Relaxed point defects in La4CuAl3O12 (P21/c)

Each is one defect in a periodic cell, named by the atoms that it adds and removes. Nearby atoms may have rearranged, and its site needn't be the most stable one. Unless it was free, the lattice is the bulk crystal's, which may come from another functional.

One O vacancy (Al24Cu8La32O95), relaxed in r2SCAN:
159
Lattice="0 -10.8136 0 -0.0661 5.4068 10.7614 -15.2132 10.8136 -0.0126" pbc="T T T"
O -1.97 -5.628 0.014
Al -3.852 -5.383 0.009
La -5.716 -2.689 0.004
La -1.905 -2.682 0.038
Al -11.381 0.007 -0.007
Al -3.848 0.018 0.027
La -5.739 2.699 0.005
O -9.496 5.192 -0.003
Al -7.611 5.411 -0.005
Cu 0 -10.741 0.081
O -13.29 0.303 0.071
O -1.928 -0.127 0.188
O -15.054 3.855 1.17
O -3.697 -3.998 1.3
O -7.46 -1.383 1.314
O -11.187 1.379 1.294
O -3.799 1.403 1.307
O -7.462 4.023 1.309
O -11.228 6.786 1.292
O -15.029 9.458 1.292
O -4.007 -6.704 1.404
O -7.76 -4.087 1.371
O -11.548 -1.33 1.355
O -4.02 -1.303 1.408
O -7.749 1.32 1.369
O -11.563 4.082 1.354
O -0.195 -4.169 1.456
Cu -0.023 -8.185 2.605
O -1.951 -7.981 2.557
O -13.315 2.366 2.598
La -1.908 -5.432 2.725
O -5.74 -2.928 2.713
Al -7.626 -2.711 2.688
Al -3.866 -2.726 2.702
Cu -0.022 -2.706 2.701
O -9.51 -2.495 2.672
O -1.983 -2.469 2.675
La -9.505 -0.002 2.675
La -5.751 0.003 2.695
O -5.75 2.514 2.735
Al -11.4 2.687 2.652
Al -7.632 2.708 2.694
Al -3.867 2.686 2.688
O -9.516 2.922 2.678
La -13.352 5.395 2.65
La -9.519 5.405 2.675
La -5.736 5.393 2.697
O -13.273 7.854 2.675
Al -11.384 8.09 2.665
La -13.264 10.741 2.701
La -2 -0.051 2.765
O -15.082 4.192 3.936
O -15.051 9.516 3.948
O -3.681 -4.118 3.995
O -7.489 -1.328 4.002
O -11.251 1.306 3.975
O -3.697 1.296 3.995
O -0.248 1.348 3.975
O -11.613 3.998 4.034
O -7.5 4.085 4.003
O -11.242 6.708 3.978
O -11.558 9.418 4.046
O -3.999 -1.398 4.083
O -7.798 1.376 4.059
O -3.943 3.985 4.085
O -7.796 6.783 4.063
O -0.234 -3.956 4.163
La -13.356 2.703 5.314
O -5.75 5.601 5.347
O -13.288 11.059 5.349
O -1.996 -5.66 5.444
Cu -0.033 -5.408 5.398
La -5.755 -2.708 5.382
La -1.933 -2.725 5.435
O -2.004 -0.26 5.401
O -9.525 -0.22 5.376
Al -11.398 -0.007 5.366
Al -7.643 -0.005 5.377
Al -3.89 -0.001 5.4
Cu -0.039 -0.021 5.357
O -5.761 0.213 5.362
La -9.538 2.692 5.367
La -5.746 2.709 5.383
La -1.919 2.693 5.387
O -9.539 5.174 5.369
Al -11.415 5.396 5.36
Al -7.646 5.397 5.372
Al -3.869 5.403 5.395
O -13.284 5.67 5.376
La -13.347 8.099 5.354
La -9.534 8.099 5.366
O -15.045 3.929 6.581
O -15.068 9.338 6.607
O -3.739 -4.006 6.688
O -7.488 -1.386 6.691
O -11.259 1.377 6.671
O -3.738 1.402 6.678
O -7.491 4.021 6.69
O -11.6 4.078 6.73
O -7.79 6.719 6.748
O -11.256 6.787 6.675
O -11.588 9.486 6.731
O -4.064 -1.304 6.783
O -7.788 1.323 6.754
O -0.227 1.258 6.775
O -4.06 4.105 6.788
O -0.226 -4.19 6.904
Al -11.431 2.705 8.047
O -2.01 2.942 8.016
La -13.372 5.387 8.027
Al -11.418 8.11 8.044
O -9.542 8.321 8.048
La -13.355 10.817 8.006
O -13.301 13.249 8.048
Cu -15.261 13.517 8.037
Al -3.906 -2.707 8.072
Cu -0.057 -2.696 8.105
O -2.022 -2.445 8.067
La -9.551 0.003 8.065
La -5.775 0.003 8.08
La -1.945 0.027 8.082
O -5.767 2.509 8.11
Al -7.663 2.708 8.069
Al -3.885 2.702 8.076
O -9.555 2.928 8.053
La -9.556 5.412 8.06
La -5.77 5.399 8.078
La -1.948 5.394 8.116
O -13.305 7.858 8.071
O -5.778 7.89 8.092
Al -7.66 8.109 8.065
O -15.101 9.633 9.249
O -15.107 14.964 9.253
O -3.722 1.312 9.373
O -7.831 1.383 9.439
O -11.639 4.039 9.434
O -7.534 4.083 9.378
O -11.287 6.73 9.373
O -3.723 6.707 9.38
O -7.831 6.791 9.442
O -11.581 9.446 9.415
O -7.524 9.495 9.38
O -11.272 12.143 9.368
O -4.049 -1.404 9.481
O -0.263 1.489 9.529
O -3.96 4.015 9.495
O -0.263 -3.861 9.678
La -2.069 -2.645 10.743
O -5.791 0.221 10.748
La -9.573 2.699 10.75
O -9.564 5.183 10.747
Al -7.681 5.398 10.747
O -5.798 5.592 10.717
La -9.561 8.109 10.749
La -13.335 8.153 10.676
Al -11.441 10.823 10.742
O -13.327 11.066 10.744
La -13.41 13.535 10.711
Cu -0.075 -0.002 10.751
